Relaxed structures: amorphous As6Ag5Se89

A learned potential made each cell by melting and quenching, and DFT then relaxed it at 0 K.

A cell of the glass, with its volume free (Ag5As7Se92), relaxed in r2SCAN+rVV10:
104
Lattice="14.5018 0 0 0 14.5018 0 0 0 14.5018" pbc="T T T"
Se 1.433 7.269 0.089
Se 9.951 6.642 0.229
Se 7.461 10.37 0.178
Se 12.665 8.789 0.419
Ag 9.799 13.437 0.456
Se 14.283 3.722 0.612
Se 2.614 11.862 0.971
Se 10.482 3.071 1.125
Se 1.053 1.817 1.238
Se 3.322 14.175 1.296
As 2.755 5.801 1.455
Se 4.345 7.622 1.558
Se 14.162 7.563 1.705
Se 13.132 13.368 1.791
Se 12.53 3.822 2.13
Se 7.519 0.21 2.165
Se 10.152 11.662 2.291
Se 7.963 10.834 2.427
Se 6.303 6.83 2.606
Se 13.895 11.553 3.001
Se 2.347 2.584 3.063
Se 1.862 11.6 3.125
Ag 9.897 14.298 3.131
Se 12.421 0.475 3.374
Se 10.604 8.423 3.62
Se 6.18 1.229 3.865
Se 10.251 6.098 4.013
Se 2.113 8.3 4.036
Se 7.078 3.397 4.127
Se 1.994 5.96 4.199
Se 5.107 12.124 4.368
Se 0.611 2.899 4.629
Se 14.41 8.775 4.716
Se 9.342 3.174 4.817
As 12.506 5.655 4.85
Se 5.862 6.377 4.868
Se 8.806 9.058 5.029
Se 3.376 13.69 5.266
Se 8.833 0.214 5.562
Se 8.546 12.256 5.605
Se 12.151 13.197 5.571
Se 12.202 3.48 5.713
Se 0.333 0.908 5.834
Se 5.673 8.543 5.848
Se 6.35 11.764 6.294
Se 10.948 0.353 6.68
Ag 0.86 5.691 6.677
Se 3.545 5.474 6.854
Se 9.315 7.694 6.898
Se 1.29 11.155 6.914
As 0.481 8.87 7.045
As 3.576 8.366 7.058
Se 9.725 3.984 7.16
Se 12.758 6.346 7.222
Se 5.322 1.654 7.313
Se 4.141 14.025 7.374
Se 12.614 8.778 7.513
Se 12.092 11.696 7.645
Se 1.511 1.454 7.827
Se 3.453 10.761 7.842
Ag 9.458 11.741 8.236
Se 7.721 4.433 8.285
Se 0.575 3.526 8.401
Se 9.581 9.076 8.788
Se 4.268 2.501 9.146
Se 4.254 5.534 9.069
Se 13.474 12.982 9.072
Se 12.878 3.145 9.165
Se 7.804 13.437 9.317
Se 4.155 7.974 9.37
Se 7.252 8.705 9.433
Se 7.877 2.398 9.597
Se 6.006 12.095 10.023
Se 11.974 14.272 10.319
Se 2.432 12.553 10.51
Se 6.01 2.461 10.912
As 11.885 7.003 10.91
Se 9.619 6.03 11.122
Se 6.945 10.245 11.135
Se 13.527 2.743 11.41
Se 1.626 9.151 11.485
Ag 8.699 14.097 11.624
Se 0.119 4.779 11.751
Se 3.27 10.851 11.847
Se 14.187 10.335 11.936
Se 1 13.735 11.948
Se 5.616 6.519 12.047
Se 11.036 9.057 11.955
Se 3.365 5.427 12.235
Se 9.89 1.811 12.292
Se 12.106 13.18 12.428
Se 2.161 1.2 12.469
As 9.098 7.811 12.738
Se 10.089 12.038 12.71
Se 13.039 6.139 12.839
As 10.141 4.566 13.434
Se 7.829 3.79 13.465
Se 4.022 0.372 13.69
Se 6.618 5.797 13.978
Se 6.081 12.175 14.029
Se 3.54 4.211 14.129
Se 7.282 14.189 14.094
Se 11.188 1.153 14.165
Se 13.995 10.641 14.29

A cell of the glass, with its volume free (Ag5As5Se88), relaxed in r2SCAN+rVV10:
98
Lattice="14.1673 0 0 0 14.1673 0 0 0 14.1673" pbc="T T T"
Se 1.454 1.477 0.127
Se 9.456 2.734 0.109
Se 6.409 8.558 0.204
Se 7.155 2.063 0.337
Se 13.019 4.373 0.294
Se 9.701 13.256 0.428
As 6.51 10.915 0.849
Se 10.075 10.963 0.922
Se 1.022 4.541 1.06
Se 6.105 3.93 1.168
Se 1.164 7.024 1.177
Se 14.16 10.325 1.212
Se 4.537 13.711 1.463
Se 4.251 11.359 1.55
Se 3.386 7.129 1.695
Se 8.755 6.103 1.77
Se 10.357 2.787 2.249
Se 6.759 7.343 2.187
Se 11.915 0.945 2.277
Ag 8.087 13.475 2.557
Se 11.707 8.281 2.705
Se 1.291 13.167 2.832
Se 7.65 10.682 3.012
Se 13.573 11.562 3.115
Se 5.77 0.124 3.376
Ag 13.892 7.155 3.418
Se 10.208 6.553 3.508
Se 3.61 6.151 3.986
Se 12.922 4.044 4.133
Se 7.167 2.754 4.175
Se 0.936 3.193 4.243
Se 2.779 9.844 4.429
Se 11.767 0.336 4.527
Ag 12.696 9.51 4.734
Se 9.681 13.366 4.727
Se 5.014 9.066 4.803
Se 6.142 11.125 4.754
Se 2.204 13.873 4.824
Se 1.604 6.439 5.086
Se 10.282 11.113 5.083
Se 7.071 6.294 5.277
Se 8.309 4.328 5.495
Se 0.7 1.305 5.727
Se 5.229 2.31 5.655
Se 12.613 5.632 5.88
Se 1.798 8.677 6.148
Se 5.269 5.873 6.914
Se 9.405 7.806 6.949
Se 7.096 14.148 7.139
Se 9.011 1.36 7.262
Se 12.797 9.842 7.283
Se 13.956 12.797 7.286
Se 5.738 3.671 7.495
Se 11.347 4.379 7.52
As 10.639 11.157 7.513
Se 11.702 13.358 7.572
Se 12.607 2.477 7.801
Se 4.394 12.433 7.782
Se 1.984 3.589 7.944
Ag 6.201 10.491 7.944
Se 11.549 7.914 8.044
Se 8.103 12.194 8.127
Se 7.8 8.485 8.466
Se 2.357 5.809 8.575
Se 4.278 8.868 8.698
Se 2.277 10.716 9.128
Se 8.711 2.686 9.181
Se 0.229 2.849 9.334
Se 0.458 12.486 9.544
As 5.384 13.384 9.736
Se 3.818 1.071 10.026
Se 0.922 9.162 10.315
Se 3.727 5.459 10.43
Ag 1.31 0.559 10.562
Se 8.129 5.91 10.763
Se 5.181 8.434 10.812
Se 10.08 1.73 10.857
As 8.863 13.806 10.877
Se 10.956 12.669 11.029
Se 10.229 10.436 11.232
Se 11.299 7.339 11.323
Se 10.373 5.238 11.361
Se 6.351 10.426 11.414
Se 0.152 6.245 11.522
Se 6.732 4.234 11.582
Se 4.743 12.097 11.739
Se 13.46 4.113 12.148
Se 4.636 1.521 12.275
Se 2.35 6.24 12.261
Se 1.759 9.628 12.512
Se 13.988 0.766 12.737
Se 1.7 11.953 12.669
Se 2.933 2.867 13.1
Se 7.88 13.325 13.068
Se 5.581 5.261 13.331
As 11.592 10.274 13.274
Se 11.432 7.898 13.675
Se 13.944 12.524 13.954

A cell of the glass, with its volume free (Ag5As7Se91), relaxed in r2SCAN+rVV10:
103
Lattice="14.4023 0 0 0 14.4023 0 0 0 14.4023" pbc="T T T"
Se 12.691 0.977 0.217
Se 2.508 3.231 0.343
As 5.706 0.651 0.556
Se 6.317 10.549 0.567
Se 6.298 3.937 0.694
Se 0.475 0.276 0.846
Se 10.423 4.529 0.854
Se 4.757 5.599 1.014
Ag 14.054 6.66 1.212
Se 11.206 12.434 1.202
Se 7.392 13.562 1.197
Se 3.696 13.858 1.45
Se 8.081 6.931 1.509
Se 13.159 11.515 1.864
Se 10.903 8.354 2.082
Se 5.974 2.257 2.339
Se 9.405 0.787 2.393
Se 13.142 8.914 2.435
As 8.721 4.835 2.528
Se 5.985 7.108 2.503
Se 3.321 9.909 2.597
Se 13.515 4.6 2.72
As 3.044 1.094 3.074
Se 0.616 0.384 3.268
Se 2.455 6.01 3.252
Se 11.306 1.835 3.432
Se 1.745 11.583 3.372
Se 1.301 4.015 3.46
Se 9.033 10.997 3.825
Se 6.741 10.553 3.945
Se 10.024 8.9 4.218
Se 8.214 14.053 4.2
Se 10.274 5.413 4.358
Ag 13.07 6.397 4.427
Se 4.401 14.102 4.52
Se 3.613 8.709 4.552
Se 1.526 7.629 4.845
Ag 12.329 0.007 5
Se 10.243 3.193 5.101
Se 4.829 4.072 5.085
Se 12.91 11.986 5.465
Se 2.38 11.959 5.557
Se 7.02 6.934 5.663
Se 9.693 13.921 5.996
Se 12.504 8.151 6.149
Se 6.299 11.492 6.113
Se 6.141 2.405 6.181
Se 13.272 2.252 6.44
Se 4.956 6.021 6.37
Se 4.582 0.723 6.655
Se 0.972 10.363 6.72
Se 1.73 5.072 6.985
Se 0.974 1.389 7.099
Se 7.984 10.758 7.543
Se 9.129 1.088 7.707
Se 8.175 7.039 7.705
Se 12.17 11.85 7.662
Se 11.431 4.988 7.938
As 12.951 6.943 8.022
Se 2.68 9.571 8.254
Se 1.843 3.128 8.381
Se 12.416 3.029 8.567
Se 0.856 6.465 8.62
Se 7.08 8.893 8.665
Se 3.949 11.479 8.68
Se 14.214 12.018 8.967
As 9.2 13.569 9.233
Se 5.6 3.79 9.268
Se 6.816 13.178 9.694
Se 4.6 1.728 9.8
Se 12.316 8.399 9.768
Se 2.82 12.839 10.274
Se 9.471 4.184 10.707
Se 13.445 13.337 10.76
Se 3.52 6.532 10.945
Se 9.83 0.681 10.95
Se 9.797 10.935 10.985
Se 6.208 0.526 11.115
Se 9.5 6.528 11.053
Se 5.411 5.158 11.181
As 11.857 6.656 11.423
Se 0.841 9.157 11.484
Se 13.975 2.583 11.639
Se 6.577 8.939 11.635
Se 1.617 5.325 11.734
Se 1.357 1.086 11.972
As 7.75 11.086 12.176
Se 12.991 11.702 12.349
Se 4.054 12.734 12.262
Se 8.108 3.525 12.487
Se 3.214 2.417 12.729
Se 2.815 9.192 12.743
Ag 10.658 12.371 13.039
Se 8.777 14.207 12.969
Se 11.779 8.342 13.155
Se 14.096 8.551 13.57
Se 13.275 3.104 13.834
Se 2.799 11.343 13.789
Se 5.712 8.557 13.856
Se 1.626 5.491 14.025
Se 9.504 2.588 14.12
Ag 0.358 12.165 14.228
Se 8.588 10.389 14.353

A cell of the glass, with its volume free (Ag5As5Se88), relaxed in r2SCAN+rVV10:
98
Lattice="14.2324 0 0 0 14.2324 0 0 0 14.2324" pbc="T T T"
Se 11.48 1.458 0.146
Se 2.35 6.463 0.185
As 6.882 1.064 0.46
Se 5.572 4.557 0.501
Se 8.028 7.29 0.531
Se 3.416 10.656 0.822
Se 8.971 11.112 0.807
Se 6.653 11.053 0.989
Se -0.001 3.853 1.158
Ag 11.714 4.642 1.194
Se 13.84 9.04 1.323
Se 12.106 10.638 1.312
Se 9.156 4.215 1.439
Se 5.162 2.399 1.516
Se 2.636 12.812 1.495
Se 4.183 5.996 1.65
Se 13.156 12.717 1.925
Se 0.021 1.676 2.232
Se 10.718 0.937 2.312
Se 8.673 2.138 2.442
Se 13.074 7.197 2.664
Se 6.296 12.677 2.699
Se 8.493 6.956 2.855
Ag 10.041 10.095 2.9
Se 2.126 1.522 3.104
As 1.993 11.577 3.473
Se 0.862 6.794 3.76
Se 7.943 9 3.793
Se 6.073 4.216 4.123
Se 11.683 4.304 4.081
Se 14.028 12.566 4.072
Se 5.223 11.339 4.359
Se 9.278 12.901 4.604
Se 11.357 9.844 5.04
Se 3.449 12.697 5.027
Se 4.859 2.54 5.315
Se 5.595 6.098 5.406
As 0.454 8.523 5.438
Se 6.314 0.734 5.495
Se 9.907 5.302 5.454
Se 1.763 1.726 5.554
Se 11.087 13.998 5.635
Se 13.34 4.156 5.812
Se 13.735 1.803 5.898
Ag 11.496 7.285 5.937
Se 2.851 8.801 6.031
Se 8.239 11.598 6.22
Se 10.257 1.758 6.618
Se 9.853 9.869 6.778
As 7.513 6.297 6.855
Se 2.523 5.085 7.212
Se 13.752 7.321 7.188
Se 0.936 11.68 7.347
Se 6.726 8.56 7.466
Se 7.12 0.779 7.703
Ag 11.148 4.842 7.696
Se 12.813 11.281 7.82
Se 6.504 4.688 8.339
Se 2.711 8.601 8.325
Se 1.327 13.743 8.362
Se 0.605 4.679 8.518
Se 3.733 6.46 8.642
Se 10.114 1.189 8.921
Se 5.454 14.077 9.054
Se 9.624 7.071 9.329
Se 6.038 11.722 9.286
Se 1.268 2.546 9.508
Se 8.344 11.743 9.467
Se 11.205 8.809 9.62
Se 6.068 8.395 9.682
Se 12.346 12.468 9.741
Se 12.138 1.92 9.825
Se 3.536 2.691 9.869
Se 8.174 4.308 9.951
Se 11.923 4.252 10.037
Se 13.055 7.509 10.249
Se 2.524 13.117 10.297
As 8.115 7.886 10.99
Se 6.788 1.427 11.311
Se 12.357 11.059 11.638
Se 7.46 5.662 11.755
Se 8.677 11.669 11.863
Se 3.719 3.616 12.054
Se 1.181 13.131 12.222
Se 9.385 13.891 12.277
Se 3.446 6.924 12.39
Se 0.384 10.929 12.356
Se 13.074 7.478 12.607
Se 5.292 0.233 12.72
Se 3.794 10.668 12.657
Ag 6.141 12.029 12.674
Se 4.965 8.628 12.878
Se 0.219 3.181 13.112
Se 2.318 2.144 13.203
Se 7.81 2.68 13.165
Se 11.221 6.156 13.224
Se 11.617 13.666 13.201
Se 10.027 8.177 14.005

A cell of the glass, with its volume free (Ag5As7Se91), relaxed in r2SCAN+rVV10:
103
Lattice="14.5379 0 0 0 14.5379 0 0 0 14.5379" pbc="T T T"
Ag 11.585 12.314 0.057
Se 1.658 6.869 0.2
As 4.96 5.347 0.276
As 5.373 12.502 0.314
Se 13.325 0.89 0.5
Se 14.064 13.226 0.508
Se 12.942 7.064 0.57
Se 8.949 4.056 0.693
Se 0.034 10.163 0.814
Se 3.031 12.111 0.905
Se 3.1 1.667 1.013
Se 8.021 14.169 1.202
Se 11.295 8.536 1.517
As 9.882 1.084 1.65
Se 3.562 6.728 1.683
Ag 6.974 4.614 2.158
Se 14.366 3.901 2.29
Se 6.656 10.105 2.417
Se 10.296 4.776 2.505
Se 7.558 7.911 2.521
Se 10.807 12.054 2.569
Se 4.504 0.277 2.712
Se 11.999 3.183 2.756
Se 0.915 10.31 2.986
Se 2.874 13.2 3.032
Se 7.725 1.865 3.143
Se 11.179 14.258 3.223
Ag 8.282 12.109 3.409
Se 0.573 2.343 3.768
Se 5.443 5.793 3.79
Se 3.587 4.291 3.907
Se 4.876 10.123 4.025
Se 9.349 7.638 4.13
Se 13.825 8.858 4.098
Se 6.129 13.316 4.484
Se 12.109 6.7 5.046
Se 7.35 0.659 5.094
Se 12.414 10.482 5.081
As 8.12 4.423 5.207
Se 4.173 2.564 5.281
Ag 12.257 4.075 5.34
Se 0.37 3.885 5.705
Se 5.953 9.108 5.833
Se 9.115 10.982 5.874
Se 8.421 6.68 6.068
Se 13.26 13.985 6.102
Se 9.996 3.048 6.157
Se 1.839 11.441 6.197
Se 9.692 13.248 6.376
Se 0.82 13.449 6.958
Se 6.884 3.778 7.201
Se 7.045 10.689 7.155
Se 12.125 6.623 7.379
Se 12.658 10.247 7.435
Se 1.812 6.328 7.494
Se 3.571 3.178 7.582
Se 0.436 8.195 7.557
Se 0.53 2.629 7.688
Se 11.524 13.654 7.767
Se 11.065 8.629 8.018
Se 1.912 10.037 8.06
Se 3.785 0.923 8.177
Se 12.769 2.24 8.229
As 9.066 4.002 8.222
Se 7.601 0.45 8.69
Se 5.832 6.229 9.21
Se 12.087 4.03 9.592
Se 5.487 0.656 9.75
Se 8.938 2.059 9.706
Se 1.426 5.445 9.735
Se 4.775 8.263 9.717
Se 9.004 11.385 9.704
Se 7.872 6.507 10.359
Se 13.708 12.168 10.378
Se 0.493 1.11 10.583
Se 2.711 12.715 10.596
Se 10.174 13.155 10.895
Se 1.37 7.385 10.957
Se 5.681 11.387 11.226
Se 7.833 10.262 11.318
Se 13.297 14.253 11.36
Se 11.669 7.078 11.476
Se 1.061 11.397 11.579
Se 2.416 0.27 11.718
Se 11.745 3.034 11.745
Se 3.612 7.742 11.671
Se 12.803 8.99 11.956
Se 8.408 13.966 12.158
Se 4.656 2.986 12.383
Se 7.807 5.677 12.573
Se 11.019 10.395 12.836
Se 5.201 14.186 13.103
Se 13.194 4.14 13.219
Se 3.209 4.623 13.283
Se 4.875 10.657 13.258
As 11.509 5.831 13.659
Se 6.295 7.096 13.727
Se 11.258 0.646 14.013
Se 1.689 9.119 14.056
Se 8.58 12.531 14.07
Ag 1.832 14.214 14.234
Se 9.877 8.875 14.254
As 5.206 1.713 14.382

A cell of the glass, with its volume free (Ag5As5Se87), relaxed in r2SCAN+rVV10:
97
Lattice="14.1812 0 0 0 14.1812 0 0 0 14.1812" pbc="T T T"
Se 13.407 0.806 0.103
Se 2.271 4.261 0.092
Se 13.739 9.373 0.147
Se 3.929 0.261 0.161
Se 5.671 11.757 0.153
As 0.365 7.094 0.278
Ag 1.671 1.562 0.361
Se 9.622 7.563 0.402
As 8.625 5.414 0.542
Se 6.249 8.196 0.457
Se 1.727 12.088 0.761
As 4.063 9.054 1.043
Se 7.276 10.28 1.016
Se 11.71 3.91 1.07
Se 5.48 1.765 1.242
Se 4.066 5.167 1.298
Se 11.322 10.799 1.739
Se 9.568 12.465 1.795
Se 0.938 10.139 1.935
As 3.63 12.836 2.069
Se 3.291 7.141 2.322
Se 13.265 6.753 2.357
Ag 0.099 14.041 2.352
Se 6.9 0.418 2.459
Se 7.284 6.036 2.547
Se 13.23 3.066 2.561
Ag 9.367 7.751 2.952
Se 2.348 2.447 3.227
Se 0.313 5.078 3.33
Se 11.051 9.544 3.616
Se 5.925 10.779 3.637
Se 8.167 4.112 3.665
Se 2.338 0.095 3.77
Se 9.463 12.917 4.071
Se 10.37 4.904 4.173
Se 11.136 0.343 4.332
Se 2.394 11.32 4.479
Se 4.24 3.044 4.638
Se 12.986 13.077 4.646
Se 6.179 0.276 4.741
Se 7.526 9.654 4.948
Se 4.012 5.328 5.042
Se 9.993 6.884 5.264
Se 13.928 8.527 5.279
Se 4.492 11.47 5.517
Se 7.824 1.516 5.854
Se 6.143 8.103 6.034
Se 12.644 3.598 6.119
Se 1.812 8.55 6.343
Se 1.2 1.22 6.404
Se 6.897 3.584 6.488
Se 13.845 13.639 6.814
Ag 1.347 11.505 7.005
Se 12.404 8.774 7.134
Se 10.029 11.685 7.314
Se 10.782 2.913 7.416
Se 3.757 5.636 7.367
Se 0.272 3.069 7.517
Se 5.067 9.593 7.541
Se 1.625 6.552 7.682
Se 9.896 4.983 8.036
Se 10.146 13.839 8.157
Se 5.915 3.068 8.608
Se 13.419 10.323 8.565
Se 8.467 10.419 8.611
Se 3.78 13.876 8.715
Se 3.097 11.633 8.907
Se 7.308 14.061 9.423
Se 9.881 8.768 9.527
Se 6.649 6.56 9.61
Se 7.734 2.185 9.771
Se 11.163 5.624 9.9
Se 5.696 8.711 9.93
Se 0.345 0.644 9.978
Se 2.455 8.702 10.007
Se 2.293 1.973 10.073
Se 11.559 13.665 10.099
Se 0.12 8.88 10.253
Se 5.23 13.944 10.576
Se 1.2 4.059 10.763
Se 10.753 1.417 11.188
Se 11.054 9.895 11.234
Se 0.849 12.995 11.425
Se 9.516 4.961 11.482
As 8.006 6.848 11.594
Se 8.301 12.042 11.612
Se 3.141 10.265 11.729
Ag 5.621 11.346 11.657
Se 2.797 5.081 12.026
Se 12.903 6.394 12.801
Se 9.327 10.225 12.826
Se 13.235 13.035 12.92
Se 6.866 5.262 13.038
Se 7.935 13.849 13.132
Se 12.945 4.085 13.199
Se 3.049 8.328 13.178
Se 10.091 0.589 13.279
